Relaxed crystal structures

LaPdGa2 (Cmcm), relaxed in r2SCAN:
{"group": "Cmcm", "cell": {"a": 4.4, "b": 11.016, "c": 6.81}, "sites": [["La", "4c", 0, 0.0716, 0.25], ["Pd", "4c", 0, 0.7909, 0.25], ["Ga", "8f", 0, 0.3517, 0.059]]}

LaIrZn2 (Cmcm), relaxed in r2SCAN:
{"group": "Cmcm", "cell": {"a": 4.184, "b": 10.065, "c": 7.506}, "sites": [["La", "4c", 0, 0.0641, 0.25], ["Ir", "4c", 0, 0.789, 0.25], ["Zn", "8f", 0, 0.344, 0.0544]]}

LaIrGa2 (Cmcm), no spin, relaxed in r2SCAN:
{"group": "Cmcm", "cell": {"a": 4.21, "b": 10.601, "c": 7.307}, "sites": [["La", "4c", 0, 0.0635, 0.25], ["Ir", "4c", 0, 0.7874, 0.25], ["Ga", "8f", 0, 0.3394, 0.0549]]}

LaPd2Ga (Cmcm), relaxed in r2SCAN:
{"group": "Cmcm", "cell": {"a": 4.16, "b": 10.75, "c": 7.114}, "sites": [["La", "4c", 0, 0.0731, 0.25], ["Ga", "4c", 0, 0.7877, 0.25], ["Pd", "8f", 0, 0.3524, 0.0522]]}

LaPd2Be (Cmcm), relaxed in r2SCAN:
{"group": "Cmcm", "cell": {"a": 3.945, "b": 10.73, "c": 6.874}, "sites": [["La", "4c", 0, 0.0733, 0.25], ["Be", "4c", 0, 0.793, 0.25], ["Pd", "8f", 0, 0.3388, 0.0541]]}

LaRh2Zn (Cmcm), relaxed in r2SCAN:
{"group": "Cmcm", "cell": {"a": 4.097, "b": 10.934, "c": 6.568}, "sites": [["La", "4c", 0, 0.0812, 0.25], ["Zn", "4c", 0, 0.7976, 0.25], ["Rh", "8f", 0, 0.3661, 0.0374]]}

LaPtZn2 (Cmcm), no spin, relaxed in r2SCAN:
{"group": "Cmcm", "cell": {"a": 4.329, "b": 10.024, "c": 7.365}, "sites": [["La", "4c", 0, 0.0725, 0.25], ["Pt", "4c", 0, 0.7883, 0.25], ["Zn", "8f", 0, 0.3556, 0.0579]]}

LaRhSn2 (Cmcm), relaxed in r2SCAN:
{"group": "Cmcm", "cell": {"a": 4.473, "b": 11.482, "c": 7.401}, "sites": [["La", "4c", 0, 0.0664, 0.25], ["Rh", "4c", 0, 0.8001, 0.25], ["Sn", "8f", 0, 0.3491, 0.0452]]}
